Relaxed structures from a DFT study of the aqueous equilibrium [Mg(H2O)6]²⁺ + C4H4O6²⁻ ⇌ [Mg(C4H4O6)(H2O)5] + H2O; ligand, in any protonation state: L-tartrate

They can include metastable forms and fragments. Learned potentials proposed many of the starting structures.

A dissolved species (4 C, 14 H, 1 Mg and 11 O atoms, singlet), relaxed in B3LYP-D4 in a continuum of water:
30
pbc="F F F"
Mg -0.533 -0.239 1.626
O 0.922 -0.515 0.192
C 1.501 0.394 -0.47
O 1.832 1.522 -0.029
C 1.774 0.107 -1.948
O 2.671 1.058 -2.492
C 0.456 0.128 -2.774
O 0.778 0.032 -4.153
C -0.479 -1.044 -2.412
O -1.5 -0.768 -1.701
O -0.183 -2.183 -2.825
H 2.226 -0.893 -2.045
H -0.067 1.079 -2.572
O -1.526 -1.868 0.76
O 0.384 -1.535 2.982
O -1.58 1.002 0.271
O 0.607 1.36 2.349
O -2.064 0.079 3.014
H 0.165 2.163 2.664
H 0.784 -1.18 3.791
H -1.193 1.874 0.096
H -2.412 -2.09 1.084
H -2.696 0.8 2.866
H 1.473 0.687 -4.33
H 2.626 1.84 -1.91
H 1.156 1.625 1.563
H -0.056 -2.359 3.246
H -1.628 -1.679 -0.209
H -1.87 0.088 3.965
H -1.568 0.516 -0.601

A dissolved species (4 C, 12 H, 1 Mg and 10 O atoms, singlet), relaxed in B3LYP-D4 in a continuum of water:
27
pbc="F F F"
Mg 0.561 1.237 0.432
O 1.546 0.442 -1.162
C 1.008 -0.484 -1.851
O 1.548 -1.096 -2.789
C -0.439 -0.872 -1.479
O -0.904 0.022 -0.461
C -0.528 -2.327 -1.011
O 0.312 -2.557 0.117
C -1.981 -2.736 -0.658
O -2.866 -2.548 -1.525
O -2.134 -3.244 0.486
H -1.055 -0.762 -2.383
H -0.204 -2.964 -1.852
O 2.125 2.32 1.247
O 1.184 -0.407 1.573
O -0.853 1.829 1.842
O 0.02 2.919 -0.695
H -1.838 0.246 -0.591
H -0.287 -3.009 0.754
H 2.118 3.289 1.287
H 2.592 2.02 2.042
H 0.902 -1.242 1.121
H 0.871 -0.48 2.487
H -1.496 1.172 2.153
H -0.571 2.315 2.633
H -0.2 3.756 -0.256
H 0.568 3.161 -1.459

A dissolved species (4 C, 10 H, 1 Mg and 9 O atoms, singlet), relaxed in B3LYP-D4 in a continuum of water:
24
pbc="F F F"
Mg 0.043 -0.84 -0.733
O 0.852 0.988 -1.245
C 1.075 1.792 -0.28
O 1.402 2.987 -0.387
C 0.873 1.199 1.132
O 1.021 -0.227 1.083
C -0.533 1.483 1.703
O -0.623 2.827 2.12
C -1.695 1.134 0.745
O -2.666 1.914 0.733
O -1.598 0.066 0.063
H 1.61 1.63 1.823
H -0.646 0.802 2.568
O 1.742 -1.832 -1.415
O -0.92 -1.088 -2.559
O -0.557 -2.679 0.035
H -1.25 -2.677 0.715
H 1.688 -2.726 -1.79
H -0.874 -1.943 -3.015
H -1.514 3.123 1.852
H -1.849 -0.812 -2.615
H 0.104 -3.322 0.338
H 1.964 -0.456 1.12
H 2.351 -1.343 -1.991

A dissolved species (4 C, 14 H, 1 Mg and 11 O atoms, singlet), relaxed in B3LYP-D4 in a continuum of water:
30
pbc="F F F"
Mg -0.472 -0.162 1.627
O 0.948 -0.468 0.176
C 1.561 0.418 -0.488
O 1.944 1.528 -0.045
C 1.812 0.119 -1.968
O 2.711 1.06 -2.527
C 0.486 0.142 -2.778
O 0.79 0.029 -4.16
C -0.453 -1.021 -2.395
O -1.468 -0.732 -1.681
O -0.164 -2.166 -2.797
H 2.255 -0.885 -2.06
H -0.028 1.098 -2.581
O -1.471 -1.819 0.801
O 0.429 -1.442 3.007
O -1.438 1.098 0.237
O 0.72 1.408 2.347
O -1.976 0.279 3.009
H 0.287 2.223 2.642
H 0.778 -1.09 3.841
H -1.506 0.565 -0.605
H -2.353 -2.037 1.138
H -2.877 0.471 2.706
H 1.483 0.682 -4.355
H 2.701 1.835 -1.933
H 1.272 1.652 1.556
H 0.025 -2.296 3.228
H -1.587 -1.63 -0.165
H -2.078 -0.277 3.798
H -2.332 1.419 0.427

A dissolved species (4 C, 12 H, 1 Mg and 10 O atoms, singlet), relaxed in B3LYP-D4 in a continuum of water:
27
pbc="F F F"
Mg 0.087 -0.357 1.086
O 2.23 1.977 -0.771
C 1.442 1.801 -1.745
O 1.721 1.964 -2.953
C -0.02 1.368 -1.456
O -0.357 1.369 -0.064
C -0.311 -0.053 -1.954
O 0.24 -0.932 -0.967
C -1.824 -0.278 -2.213
O -2.461 -1.073 -1.463
O -2.298 0.352 -3.184
H -0.669 2.071 -1.997
H 0.2 -0.202 -2.915
O -0.288 0.623 2.871
O 0.697 -2.216 1.754
O 2.036 0.295 1.214
O -1.878 -0.967 1.081
H -0.258 2.257 0.311
H 0.095 -1.857 -1.219
H 0.417 0.815 3.508
H -1.088 0.454 3.393
H 1.554 -2.346 2.191
H 0.081 -2.825 2.19
H 2.18 0.97 0.482
H 2.76 -0.345 1.143
H -2.157 -1.094 0.123
H -2.133 -1.772 1.556

A dissolved species (4 C, 10 H, 1 Mg and 9 O atoms, singlet), relaxed in B3LYP-D4 in a continuum of water:
24
pbc="F F F"
Mg -0.414 -0.554 0.885
O -2.19 0.163 0.115
C -2.061 0.659 -1.054
O -2.879 1.381 -1.644
C -0.709 0.34 -1.734
O -0.331 -0.948 -1.222
C 0.339 1.378 -1.293
O 0.309 1.366 0.142
C 1.744 1.017 -1.838
O 2.575 0.539 -1.013
O 1.931 1.214 -3.058
H -0.808 0.325 -2.826
H 0.054 2.37 -1.674
O -0.604 0.233 2.771
O -1.097 -2.402 1.443
O 1.581 -1.12 0.927
H 0.449 -1.298 -1.682
H 1.182 1.631 0.478
H -0.354 -0.278 3.557
H -0.341 1.149 2.953
H -1.991 -2.515 1.803
H -0.533 -3.023 1.93
H 2.08 -1.08 1.757
H 2.068 -0.547 0.276

A dissolved species (4 C, 12 H, 1 Mg and 10 O atoms, singlet), relaxed in B3LYP-D4 in a continuum of water:
27
pbc="F F F"
Mg -0.226 0.004 -1.111
O 2.688 -0.655 2.832
C 2.111 -0.925 1.756
O 2.669 -1.338 0.698
C 0.57 -0.743 1.769
O -0.081 -1.254 0.601
C 0.169 0.735 1.855
O 0.311 1.254 0.529
C -1.254 0.915 2.448
O -1.363 0.641 3.663
O -2.181 1.33 1.695
H 0.199 -1.264 2.663
H 0.862 1.25 2.535
O -2.215 0.375 -0.736
O 1.751 -0.363 -1.544
O -0.8 -1.566 -2.329
O -0.176 1.573 -2.458
H 0.11 -2.199 0.492
H 0.09 2.198 0.51
H -2.718 0.932 -1.347
H -2.275 0.81 0.17
H 2.161 -0.805 -0.739
H 1.981 -0.91 -2.31
H -0.232 -1.936 -3.023
H -1.712 -1.67 -2.641
H 0.534 1.665 -3.112
H -0.972 1.946 -2.866

A dissolved species (4 C, 12 H, 1 Mg and 10 O atoms, singlet), relaxed in B3LYP-D4 in a continuum of water:
27
pbc="F F F"
Mg 0.899 0.725 -0.513
O 1.422 -1.207 -0.224
C 0.863 -2.119 0.47
O 1.463 -3.04 1.05
C -0.673 -2.041 0.605
O -1.228 -1.993 -0.713
C -1.08 -0.827 1.455
O -0.641 0.402 0.875
C -2.617 -0.737 1.646
O -3.14 0.339 1.245
O -3.197 -1.713 2.171
H -1.019 -2.945 1.124
H -0.621 -0.946 2.451
O 2.251 1.267 0.996
O -0.369 0.168 -2.089
O 2.378 1.107 -1.931
O 0.26 2.715 -0.564
H -2.166 -2.239 -0.679
H -1.483 0.906 0.758
H 3.025 0.701 1.144
H 2.576 2.179 1.064
H -0.839 -0.625 -1.729
H -1.061 0.793 -2.353
H 2.148 1.219 -2.867
H 3.088 1.744 -1.754
H 0.399 3.233 -1.373
H -0.637 2.935 -0.265

A dissolved species (4 C, 14 H, 1 Mg and 11 O atoms, singlet), relaxed in B3LYP-D4 in a continuum of water:
30
pbc="F F F"
Mg 0.495 -1.461 -0.395
O 1.681 1.884 1.129
C 0.654 2.282 0.51
O 0.548 2.407 -0.738
C -0.58 2.618 1.368
O -0.328 2.296 2.724
C -1.872 1.918 0.872
O -2.626 2.788 0.049
C -1.62 0.588 0.149
O -0.732 -0.173 0.634
O -2.315 0.338 -0.866
H -0.763 3.703 1.269
H -2.447 1.668 1.784
O 2.054 -0.784 0.813
O -1.197 -2.023 -1.507
O 1.715 -2.772 -1.485
O 1.013 -0.01 -1.829
O 0.121 -3.018 0.955
H 2.02 0.198 0.947
H 0.602 1.996 2.742
H -2.976 2.235 -0.674
H 2.959 -0.981 0.527
H -1.1 -2.22 -2.451
H -1.773 -1.214 -1.443
H 2.438 -2.417 -2.027
H 2.067 -3.575 -1.069
H 0.903 0.926 -1.514
H 0.554 -0.055 -2.681
H -0.315 -3.827 0.645
H 0.82 -3.313 1.561

A dissolved species with 12 outer waters (4 C, 38 H, 1 Mg and 23 O atoms, singlet), relaxed in B3LYP-D4 in a continuum of water:
66
pbc="F F F"
Mg 0.026 -1.719 0.422
O 1.388 1.894 1.606
C 0.276 2.189 1.096
O 0.02 2.197 -0.141
C -0.849 2.576 2.072
O -0.375 2.479 3.405
C -2.162 1.764 1.899
O -3.167 2.557 1.293
C -2.003 0.438 1.142
O -1.054 -0.319 1.516
O -2.823 0.175 0.234
H -1.11 3.624 1.844
H -2.476 1.489 2.921
O 1.758 -0.923 1.283
O -1.824 -2.284 -0.441
O 1.062 -3.095 -0.791
O 0.291 -0.332 -1.136
O -0.062 -3.177 1.877
H 1.661 0.028 1.496
H 0.586 2.317 3.324
H -3.633 1.972 0.665
H 2.607 -0.974 0.782
H -1.796 -2.444 -1.421
H -2.367 -1.466 -0.318
H 1.688 -2.696 -1.434
H 1.546 -3.807 -0.346
H 0.305 0.601 -0.82
H -0.269 -0.313 -1.945
H -0.938 -3.619 1.954
H 0.262 -2.984 2.793
O -2.638 -4.101 1.486
H -2.72 -5.01 1.163
H -2.498 -3.551 0.681
O 4.075 -0.69 -0.199
H 4.013 0.306 -0.166
H 4.958 -0.921 0.124
O -0.702 -0.329 4.234
H -0.522 0.623 4.338
H -0.827 -0.404 3.259
O -2.759 4.607 -0.613
H -2.561 3.957 -1.313
H -2.852 4.028 0.173
O 2.51 -1.285 -2.392
H 3.257 -1.127 -1.773
H 1.758 -0.836 -1.937
O 0.853 -2.542 4.366
H 1.799 -2.34 4.309
H 0.403 -1.663 4.433
O -2.045 2.109 -1.956
H -1.323 2.191 -1.29
H -2.693 1.556 -1.486
O 3.6 1.948 -0.076
H 2.843 1.931 0.556
H 3.171 2.226 -0.918
O 1.932 2.752 -2.163
H 1.827 2.072 -2.864
H 1.224 2.567 -1.51
O -0.979 0.109 -3.557
H -1.382 0.896 -3.117
H -0.098 0.392 -3.891
O -1.715 -2.522 -3.134
H -1.442 -1.602 -3.362
H -0.977 -3.081 -3.419
O 1.684 0.738 -4.125
H 2.162 -0.008 -3.695
H 2.095 0.858 -4.994

A dissolved species with 12 outer waters (4 C, 34 H, 1 Mg and 21 O atoms, singlet), relaxed in B3LYP-D4 in a continuum of water:
60
pbc="F F F"
Mg -0.155 -0.552 -0.248
O 0.963 1.145 -0.687
C 1.199 1.92 0.295
O 1.612 3.093 0.196
C 0.906 1.327 1.686
O 0.871 -0.093 1.591
C -0.447 1.798 2.262
O -0.348 3.126 2.722
C -1.63 1.635 1.293
O -2.523 2.508 1.334
O -1.65 0.611 0.544
H 1.693 1.644 2.386
H -0.664 1.111 3.104
O 1.33 -1.822 -0.934
O -1.067 -0.441 -2.117
O -1.186 -2.268 0.369
H -2.15 -2.088 0.562
H 1.082 -2.619 -1.426
H -0.946 -1.206 -2.7
H -1.204 3.547 2.519
H -2.046 -0.224 -2.152
H -1.15 -3.061 -0.187
H 1.816 -0.456 1.668
H 1.999 -1.342 -1.488
O -2.909 -1.373 3.717
H -3.327 -2.031 4.292
H -1.981 -1.686 3.598
O 4.792 -1.046 -0.351
H 5.065 -1.927 -0.65
H 4.209 -0.703 -1.067
O 2.209 -3.413 2.945
H 1.293 -3.057 3.015
H 2.142 -4.151 2.32
O 3.248 -1.051 1.934
H 3.791 -1.128 1.113
H 3.016 -1.966 2.218
O 2.96 -0.044 -2.149
H 2.34 0.583 -1.712
H 2.8 0.068 -3.118
O -0.314 -2.165 3.028
H 0.07 -1.291 2.801
H -0.633 -2.462 2.149
O 1.17 3.834 -2.437
H 1.395 3.588 -1.505
H 2.021 4.037 -2.853
O -3.601 -1.341 1.031
H -3.201 -0.483 0.778
H -3.472 -1.373 2.009
O 0.021 1.663 -3.776
H -0.322 1.016 -3.126
H 0.406 2.4 -3.245
O -4.525 2.003 -0.456
H -5.275 1.666 0.057
H -3.815 2.182 0.214
O 2.257 0.442 -4.75
H 1.989 -0.341 -5.255
H 1.407 0.875 -4.472
O -3.658 0.116 -2.221
H -3.967 0.805 -1.574
H -3.907 0.458 -3.093
